Relaxed structures: Pm-3n Nb3Sn(100) on P63mc BeO(10-10)

3 cells of Nb3Sn(100) on 7 of BeO(10-10), with [010] along [1-21-3]; the film is strained by +1.3% and −3.4% in the plane and +1.0% along its normal. The learned potential PET-MAD placed the film on the substrate, for up to three pairs of terminations. DFT then relaxed up to 6 Å on each side of the interface, with the rest of the substrate held and the rest of the film rigid, and the same atoms of each slab alone.

The interface (98 Be, 45 Nb, 98 O and 15 Sn atoms), relaxed in r2SCAN+rVV10:
256
Lattice="2.6887 4.3662 0 -13.4435 8.7324 0 0 0 43.2" pbc="T T F"
O -2.69 2.743 7.463
O -0.001 2.743 7.463
O -10.756 7.109 7.463
O -8.067 7.109 7.463
O -5.379 7.109 7.463
O -2.69 7.109 7.463
O -10.756 11.476 7.463
Be -5.379 4.226 7.686
Be -2.69 4.226 7.686
Be -0.002 4.226 7.686
Be -10.756 8.592 7.686
Be -8.068 8.592 7.686
Be -5.379 8.592 7.686
Be -10.756 12.959 7.686
Be -1.345 2.197 8.097
Be 1.344 2.197 8.097
Be -9.411 6.563 8.097
Be -6.723 6.563 8.097
Be -4.034 6.563 8.097
Be -1.345 6.563 8.097
Be -9.411 10.929 8.097
O -6.724 4.905 8.163
O -4.035 4.905 8.163
O -1.346 4.905 8.163
O 1.342 4.905 8.163
O -12.101 9.271 8.163
O -9.412 9.271 8.163
O -6.724 9.271 8.163
O -4.034 2.722 9.756
O -1.345 2.722 9.756
O 1.343 2.722 9.756
Be -4.033 4.351 9.787
Be -1.344 4.351 9.787
Be 1.344 4.351 9.787
O -9.412 7.088 9.756
O -6.723 7.088 9.756
O -4.034 7.088 9.756
Be -12.099 8.717 9.787
Be -9.41 8.717 9.787
Be -6.722 8.717 9.787
Be -4.033 8.717 9.787
O -9.412 11.454 9.756
O 0 0.537 10.514
Be -2.689 2.193 10.508
Be -0.001 2.193 10.508
O -5.377 4.903 10.514
O -2.689 4.903 10.514
O 0 4.903 10.514
Be -8.066 6.559 10.508
Be -5.378 6.559 10.508
Be -2.689 6.559 10.508
O -10.755 9.27 10.514
O -8.066 9.27 10.514
O -5.377 9.27 10.514
Be -10.755 10.925 10.508
Be -8.066 10.925 10.508
Be 0 0 12.069
O -2.689 2.716 12.069
O 0 2.716 12.069
Be -5.377 4.366 12.069
Be -2.689 4.366 12.069
Be 0 4.366 12.069
O -10.755 7.082 12.069
O -8.066 7.082 12.069
O -5.377 7.082 12.069
O -2.689 7.082 12.069
Be -10.755 8.732 12.069
Be -8.066 8.732 12.069
Be -5.377 8.732 12.069
O -10.755 11.448 12.069
Be -1.344 2.183 12.845
Be 1.344 2.183 12.845
O -6.722 4.899 12.845
O -4.033 4.899 12.845
O -1.344 4.899 12.845
O 1.344 4.899 12.845
Be -9.41 6.549 12.845
Be -6.722 6.549 12.845
Be -4.033 6.549 12.845
Be -1.344 6.549 12.845
O -12.099 9.265 12.845
O -9.41 9.265 12.845
O -6.722 9.265 12.845
Be -9.41 10.915 12.845
O -4.033 2.716 14.397
O -1.344 2.716 14.397
O 1.344 2.716 14.397
Be -6.722 4.366 14.397
Be -4.033 4.366 14.397
Be -1.344 4.366 14.397
Be 1.344 4.366 14.397
O -9.41 7.082 14.397
O -6.722 7.082 14.397
O -4.033 7.082 14.397
Be -12.099 8.732 14.397
Be -9.41 8.732 14.397
Be -6.722 8.732 14.397
O -9.41 11.448 14.397
O 0 0.533 15.173
Be -2.689 2.183 15.173
Be 0 2.183 15.173
O -5.377 4.899 15.173
O -2.689 4.899 15.173
O 0 4.899 15.173
Be -8.066 6.549 15.173
Be -5.377 6.549 15.173
Be -2.689 6.549 15.173
O -10.755 9.265 15.173
O -8.066 9.265 15.173
O -5.377 9.265 15.173
Be -10.755 10.915 15.173
Be -8.066 10.915 15.173
Be 0 0 16.726
O -2.689 2.716 16.726
O 0 2.716 16.726
Be -5.377 4.366 16.726
Be -2.689 4.366 16.726
Be 0 4.366 16.726
O -10.755 7.082 16.726
O -8.066 7.082 16.726
O -5.377 7.082 16.726
O -2.689 7.082 16.726
Be -10.755 8.732 16.726
Be -8.066 8.732 16.726
Be -5.377 8.732 16.726
O -10.755 11.448 16.726
Be -1.344 2.183 17.502
Be 1.344 2.183 17.502
O -6.722 4.899 17.502
O -4.033 4.899 17.502
O -1.344 4.899 17.502
O 1.344 4.899 17.502
Be -9.41 6.549 17.502
Be -6.722 6.549 17.502
Be -4.033 6.549 17.502
Be -1.344 6.549 17.502
O -12.099 9.265 17.502
O -9.41 9.265 17.502
O -6.722 9.265 17.502
Be -9.41 10.915 17.502
O -4.021 2.724 19.04
Be -4.024 4.38 19.042
Be -1.357 4.36 19.037
O -1.341 2.707 19.073
O 1.329 2.71 19.08
Be -6.725 4.383 19.052
Be 1.351 4.361 19.055
O -9.412 7.09 19.063
O -6.72 7.096 19.052
O -4.021 7.091 19.056
Be -12.111 8.726 19.066
Be -9.411 8.738 19.064
Be -6.707 8.748 19.06
O -9.419 11.441 19.072
Be -0.007 2.144 19.848
Be -2.7 2.184 19.818
O -5.368 4.926 19.775
O -2.679 4.899 19.814
O -0.013 4.899 19.771
Be -8.062 6.548 19.828
Be -2.658 6.543 19.788
Be -5.385 6.572 19.802
O -10.778 9.258 19.834
O -8.053 9.275 19.814
O -5.364 9.282 19.829
Be -10.769 10.901 19.845
Be -8.059 10.913 19.836
O -0.005 0.521 19.857
Be -5.357 4.419 21.319
Be -0.042 4.368 21.275
O -2.623 7.135 21.349
O -2.718 2.708 21.409
Be -2.681 4.363 21.433
O -10.749 7.092 21.439
O -8.058 7.097 21.392
O -5.353 7.153 21.388
Be -10.802 8.729 21.407
Be -7.997 8.741 21.378
O -10.774 11.429 21.42
O -0.06 2.684 21.497
Be 2.648 4.333 21.488
Be -5.338 8.795 21.478
Be -3.971 6.585 21.867
O -4.027 5.037 22.016
O -9.403 9.312 22.009
Be -1.446 2.004 22.095
O 1.237 4.822 22.074
O -1.331 4.895 22.092
O -6.619 4.986 22.095
Be -6.723 6.558 22.136
Be -9.422 10.889 22.089
Be -9.377 6.474 22.156
Be -1.346 6.487 22.157
O -12.127 9.246 22.228
O -6.702 9.282 22.153
Be -12.069 10.833 22.253
Nb -0.226 3.629 23.71
Nb -5.014 5.404 23.933
Nb -9.366 8.819 24.024
Nb -12.128 9.32 24.616
Nb -6.737 8.453 25.01
Sn -1.585 1.217 25.092
Sn -3.839 7.85 25.136
Sn -8.107 11.077 25.144
Nb -11.031 11.533 25.174
Nb -3.498 3.536 25.307
Nb -1.919 5.519 25.262
Nb -7.845 6.228 25.267
Nb -0.354 3.293 26.433
Nb -5.047 5.775 26.537
Nb -9.424 8.892 26.562
Nb 1.982 4.538 27.789
Nb -0.156 6.004 27.794
Sn -7.202 7.407 27.83
Nb -2.515 7.396 27.825
Nb -4.722 8.855 27.846
Nb -7.018 10.308 27.821
Sn -11.686 10.364 27.764
Nb -9.17 11.819 27.837
Sn -2.677 4.524 27.881
Nb -0.432 3.067 29.134
Nb -4.95 5.957 29.131
Nb -9.461 8.91 29.11
Nb -3.36 3.417 30.487
Sn 0.886 5.245 30.486
Nb -2.039 5.617 30.489
Nb -7.842 6.328 30.487
Sn -3.595 8.156 30.486
Nb -6.52 8.528 30.489
Nb -12.323 9.239 30.487
Sn -8.077 11.067 30.486
Nb -11.001 11.439 30.489
Nb -0.46 3.062 31.855
Nb -4.941 5.973 31.855
Nb -9.423 8.883 31.855
Sn -2.7 4.517 33.055
Sn -7.182 7.428 33.055
Sn -11.663 10.339 33.055
Nb 1.982 4.509 33.186
Nb -0.211 5.979 33.186
Nb -2.499 7.42 33.186
Nb -4.692 8.89 33.186
Nb -6.98 10.331 33.186
Nb -9.174 11.801 33.186
Nb -0.46 3.06 34.557
Nb -4.941 5.971 34.557
Nb -9.422 8.882 34.557
Nb -3.336 3.496 35.62
Nb -2.065 5.542 35.62
Nb -7.817 6.407 35.62
Nb -6.546 8.453 35.62
Nb -12.298 9.318 35.62
Nb -11.027 11.364 35.62
Sn 0.885 5.243 35.907
Sn -3.596 8.154 35.907
Sn -8.077 11.065 35.907

The strained slab of Pm-3n Nb3Sn(100) alone (45 Nb and 15 Sn atoms), relaxed in r2SCAN+rVV10:
60
Lattice="2.6887 4.3662 0 -13.4435 8.7324 0 0 0 25.6" pbc="T T F"
Nb -0.434 3.17 6.829
Nb -4.85 6.043 6.826
Nb -9.45 9.023 6.825
Sn 0.935 5.338 7.95
Sn -3.55 8.253 7.949
Sn -8.024 11.156 7.948
Nb -3.27 3.548 8.094
Nb -2.034 5.675 8.088
Nb -7.751 6.46 8.101
Nb -6.515 8.58 8.089
Nb -12.232 9.366 8.097
Nb -10.994 11.493 8.088
Nb -0.408 3.155 9.302
Nb -4.893 6.07 9.303
Nb -9.367 8.973 9.301
Sn -2.65 4.612 10.723
Nb 2.021 4.606 10.675
Nb -0.152 6.072 10.673
Sn -7.13 7.523 10.727
Nb -2.459 7.516 10.671
Nb -4.633 8.984 10.67
Sn -11.61 10.432 10.723
Nb -6.94 10.427 10.67
Nb -9.116 11.895 10.668
Nb -0.409 3.156 12.01
Nb -4.887 6.066 12.011
Nb -9.373 8.978 12.01
Nb -3.31 3.511 13.35
Sn 0.936 5.338 13.348
Nb -7.791 6.422 13.35
Sn -3.545 8.249 13.348
Nb -12.272 9.332 13.35
Sn -8.026 11.16 13.348
Nb -1.988 5.711 13.351
Nb -6.469 8.621 13.351
Nb -10.95 11.532 13.351
Nb -0.41 3.155 14.718
Nb -4.891 6.066 14.718
Nb -9.372 8.977 14.718
Sn -2.65 4.611 15.917
Sn -7.131 7.521 15.917
Sn -11.612 10.432 15.917
Nb 2.033 4.603 16.049
Nb -0.161 6.073 16.048
Nb -2.448 7.513 16.049
Nb -4.642 8.984 16.048
Nb -6.929 10.424 16.049
Nb -9.123 11.895 16.048
Nb -0.409 3.153 17.42
Nb -4.89 6.064 17.42
Nb -9.371 8.975 17.42
Nb -3.285 3.589 18.483
Nb -2.015 5.635 18.483
Nb -7.766 6.5 18.483
Nb -6.496 8.546 18.483
Nb -12.247 9.411 18.483
Nb -10.977 11.457 18.483
Sn 0.936 5.336 18.77
Sn -3.546 8.247 18.77
Sn -8.027 11.158 18.77

The interface (98 Be, 45 Nb, 98 O and 15 Sn atoms), relaxed in r2SCAN+rVV10:
256
Lattice="2.6887 4.3662 0 -13.4435 8.7324 0 0 0 43.2" pbc="T T F"
O -2.69 2.743 7.257
O -0.001 2.743 7.257
O -10.756 7.109 7.257
O -8.067 7.109 7.257
O -5.379 7.109 7.257
O -2.69 7.109 7.257
O -10.756 11.476 7.257
Be -5.379 4.226 7.479
Be -2.69 4.226 7.479
Be -0.002 4.226 7.479
Be -10.756 8.592 7.479
Be -8.068 8.592 7.479
Be -5.379 8.592 7.479
Be -10.756 12.959 7.479
Be -1.345 2.197 7.891
Be 1.344 2.197 7.891
Be -9.411 6.563 7.891
Be -6.723 6.563 7.891
Be -4.034 6.563 7.891
Be -1.345 6.563 7.891
Be -9.411 10.929 7.891
O -6.724 4.905 7.957
O -4.035 4.905 7.957
O -1.346 4.905 7.957
O 1.342 4.905 7.957
O -12.101 9.271 7.957
O -9.412 9.271 7.957
O -6.724 9.271 7.957
O -4.034 2.722 9.549
O -1.345 2.722 9.549
O 1.343 2.722 9.549
O -9.412 7.088 9.549
O -6.723 7.088 9.549
O -4.034 7.088 9.549
O -9.412 11.454 9.549
Be -4.033 4.351 9.58
Be -1.344 4.351 9.58
Be 1.344 4.351 9.58
Be -12.099 8.717 9.58
Be -9.41 8.717 9.58
Be -6.722 8.717 9.58
Be -4.033 8.717 9.58
O 0 0.537 10.308
Be -2.689 2.193 10.301
Be -0.001 2.193 10.301
O -5.377 4.903 10.308
O -2.689 4.903 10.308
O 0 4.903 10.308
Be -8.066 6.559 10.301
Be -5.378 6.559 10.301
Be -2.689 6.559 10.301
O -10.755 9.27 10.308
O -8.066 9.27 10.308
O -5.377 9.27 10.308
Be -10.755 10.925 10.301
Be -8.066 10.925 10.301
Be 0 0 11.862
O -2.689 2.716 11.862
O 0 2.716 11.862
Be -5.377 4.366 11.862
Be -2.689 4.366 11.862
Be 0 4.366 11.862
O -10.755 7.082 11.862
O -8.066 7.082 11.862
O -5.377 7.082 11.862
O -2.689 7.082 11.862
Be -10.755 8.732 11.862
Be -8.066 8.732 11.862
Be -5.377 8.732 11.862
O -10.755 11.448 11.862
Be -1.344 2.183 12.638
Be 1.344 2.183 12.638
O -6.722 4.899 12.638
O -4.033 4.899 12.638
O -1.344 4.899 12.638
O 1.344 4.899 12.638
Be -9.41 6.549 12.638
Be -6.722 6.549 12.638
Be -4.033 6.549 12.638
Be -1.344 6.549 12.638
O -12.099 9.265 12.638
O -9.41 9.265 12.638
O -6.722 9.265 12.638
Be -9.41 10.915 12.638
O -4.033 2.716 14.191
O -1.344 2.716 14.191
O 1.344 2.716 14.191
Be -6.722 4.366 14.191
Be -4.033 4.366 14.191
Be -1.344 4.366 14.191
Be 1.344 4.366 14.191
O -9.41 7.082 14.191
O -6.722 7.082 14.191
O -4.033 7.082 14.191
Be -12.099 8.732 14.191
Be -9.41 8.732 14.191
Be -6.722 8.732 14.191
O -9.41 11.448 14.191
O 0 0.533 14.967
Be -2.689 2.183 14.967
Be 0 2.183 14.967
O -5.377 4.899 14.967
O -2.689 4.899 14.967
O 0 4.899 14.967
Be -8.066 6.549 14.967
Be -5.377 6.549 14.967
Be -2.689 6.549 14.967
O -10.755 9.265 14.967
O -8.066 9.265 14.967
O -5.377 9.265 14.967
Be -10.755 10.915 14.967
Be -8.066 10.915 14.967
Be 0 0 16.519
O -2.689 2.716 16.519
O 0 2.716 16.519
Be -5.377 4.366 16.519
Be -2.689 4.366 16.519
Be 0 4.366 16.519
O -10.755 7.082 16.519
O -8.066 7.082 16.519
O -5.377 7.082 16.519
O -2.689 7.082 16.519
Be -10.755 8.732 16.519
Be -8.066 8.732 16.519
Be -5.377 8.732 16.519
O -10.755 11.448 16.519
Be -1.344 2.183 17.295
Be 1.344 2.183 17.295
O -6.722 4.899 17.295
O -4.033 4.899 17.295
O -1.344 4.899 17.295
O 1.344 4.899 17.295
Be -9.41 6.549 17.295
Be -6.722 6.549 17.295
Be -4.033 6.549 17.295
Be -1.344 6.549 17.295
O -12.099 9.265 17.295
O -9.41 9.265 17.295
O -6.722 9.265 17.295
Be -9.41 10.915 17.295
O -1.339 2.719 18.845
O 1.347 2.718 18.838
Be 1.346 4.372 18.846
Be -12.105 8.736 18.843
O -9.419 11.45 18.839
O -4.041 2.71 18.856
Be -6.721 4.369 18.861
Be -4.04 4.364 18.855
Be -1.341 4.373 18.86
O -9.409 7.086 18.853
O -6.711 7.086 18.855
O -4.036 7.082 18.859
Be -9.409 8.741 18.856
Be -6.717 8.743 18.859
O 0.004 0.536 19.624
Be -2.685 2.166 19.599
Be 0.008 2.184 19.594
O -2.71 4.894 19.608
O 0.023 4.899 19.609
Be -5.373 6.546 19.63
Be -2.695 6.529 19.621
Be -8.054 6.554 19.605
O -10.777 9.27 19.606
O -8.061 9.279 19.604
O -5.363 9.272 19.637
Be -10.761 10.905 19.59
Be -8.079 10.907 19.585
O -5.384 4.897 19.651
O -2.665 2.71 21.163
O 0.039 2.733 21.169
Be -5.38 4.345 21.235
Be -2.683 4.352 21.203
Be 0.024 4.387 21.239
Be 2.684 4.362 21.203
O -10.805 7.111 21.168
O -8.05 7.126 21.171
O -5.363 7.093 21.233
O -2.71 7.064 21.221
Be -10.767 8.753 21.198
Be -8.069 8.782 21.244
Be -5.387 8.768 21.246
O -10.766 11.446 21.172
Be -9.437 6.554 21.747
Be -1.303 2.142 21.805
O -1.342 4.916 21.793
O -9.439 9.273 21.846
Be -12.094 10.849 21.832
Be -9.429 10.798 21.823
Be -4.03 6.427 21.901
Be -6.736 6.534 21.881
Be -1.313 6.461 21.868
O -6.708 9.394 21.891
O -4.051 4.847 21.979
O -6.716 4.947 21.995
O 1.393 4.953 21.964
O -12.136 9.277 21.982
Nb 0.036 0.788 24.149
Nb -4.302 3.786 24.25
Nb -6.578 4.928 24.201
Sn -1.806 5.18 24.306
Sn -6.469 7.815 24.337
Nb -11.016 8.051 24.379
Sn -10.826 10.982 24.393
Nb -2.076 2.256 24.51
Nb -8.939 6.345 24.462
Nb -4.103 6.568 25.443
Nb 0.358 3.644 25.473
Nb -8.626 9.434 25.464
Sn -5.432 4.357 26.916
Nb -5.717 9.083 26.877
Sn -0.93 1.431 26.961
Nb -2.503 4.007 26.953
Nb -1.189 6.204 26.973
Nb -6.992 6.851 27.002
Sn -9.937 7.262 26.986
Nb -11.462 9.795 26.953
Nb -10.149 12.02 26.968
Nb 0.38 3.638 28.274
Nb -4.105 6.552 28.264
Nb -8.594 9.452 28.279
Nb 0.128 0.724 29.594
Nb -2.056 2.188 29.593
Nb -4.354 3.635 29.594
Nb -6.537 5.099 29.593
Sn -1.862 5.096 29.594
Nb -8.835 6.545 29.594
Nb -11.018 8.01 29.593
Sn -6.343 8.007 29.594
Sn -10.824 10.918 29.594
Nb 0.379 3.64 30.907
Nb -4.102 6.551 30.907
Nb -8.583 9.462 30.907
Sn -0.963 1.456 32.191
Sn -5.445 4.367 32.191
Sn -9.926 7.278 32.191
Nb -2.522 3.999 32.308
Nb -1.2 6.192 32.309
Nb -7.003 6.91 32.308
Nb -5.681 9.103 32.309
Nb -11.485 9.821 32.308
Nb -10.162 12.013 32.309
Nb 0.378 3.642 33.659
Nb -4.103 6.553 33.659
Nb -8.584 9.464 33.659
Nb 0.075 0.762 34.825
Nb -2.001 2.154 34.825
Nb -4.406 3.673 34.825
Nb -6.482 5.065 34.825
Nb -8.887 6.584 34.825
Nb -10.963 7.976 34.825
Sn -1.864 5.097 35.125
Sn -6.345 8.008 35.125
Sn -10.826 10.919 35.125
Nb 0.376 3.643 36.109
Nb -4.105 6.554 36.109
Nb -8.586 9.465 36.109

The strained slab of Pm-3n Nb3Sn(100) alone (45 Nb and 15 Sn atoms), relaxed in r2SCAN+rVV10:
60
Lattice="2.6887 4.3662 0 -13.4435 8.7324 0 0 0 25.6" pbc="T T F"
Sn -1.857 5.046 6.818
Sn -6.338 7.957 6.817
Sn -10.819 10.868 6.817
Nb 0.102 0.707 7.111
Nb -2.022 2.108 7.112
Nb -4.38 3.619 7.111
Nb -6.503 5.018 7.11
Nb -8.859 6.527 7.113
Nb -10.986 7.931 7.112
Nb 0.384 3.592 8.129
Nb -4.097 6.503 8.129
Nb -8.578 9.414 8.128
Nb -2.516 3.947 9.572
Nb -1.194 6.149 9.57
Nb -6.998 6.858 9.572
Nb -5.675 9.06 9.57
Nb -11.479 9.769 9.572
Nb -10.156 11.97 9.57
Sn -0.959 1.409 9.671
Sn -5.44 4.32 9.671
Sn -9.921 7.231 9.671
Nb 0.384 3.593 10.951
Nb -4.096 6.504 10.951
Nb -8.578 9.415 10.951
Nb 0.134 0.678 12.253
Nb -2.05 2.142 12.253
Nb -4.348 3.589 12.253
Nb -6.531 5.053 12.253
Sn -1.856 5.05 12.254
Nb -8.829 6.5 12.253
Nb -11.012 7.964 12.253
Sn -6.337 7.961 12.254
Sn -10.818 10.872 12.254
Nb 0.385 3.594 13.566
Nb -4.096 6.505 13.566
Nb -8.577 9.416 13.566
Sn -0.957 1.411 14.851
Sn -5.439 4.321 14.851
Sn -9.92 7.232 14.851
Nb -2.516 3.953 14.967
Nb -1.194 6.146 14.969
Nb -6.997 6.864 14.967
Nb -5.675 9.057 14.969
Nb -11.479 9.775 14.967
Nb -10.156 11.967 14.969
Nb 0.384 3.596 16.319
Nb -4.097 6.507 16.319
Nb -8.578 9.418 16.319
Nb 0.081 0.716 17.485
Nb -1.995 2.108 17.485
Nb -4.4 3.627 17.485
Nb -6.476 5.019 17.485
Nb -8.881 6.538 17.485
Nb -10.957 7.93 17.485
Sn -1.858 5.051 17.785
Sn -6.339 7.962 17.785
Sn -10.82 10.873 17.785
Nb 0.382 3.597 18.769
Nb -4.099 6.508 18.769
Nb -8.581 9.419 18.769
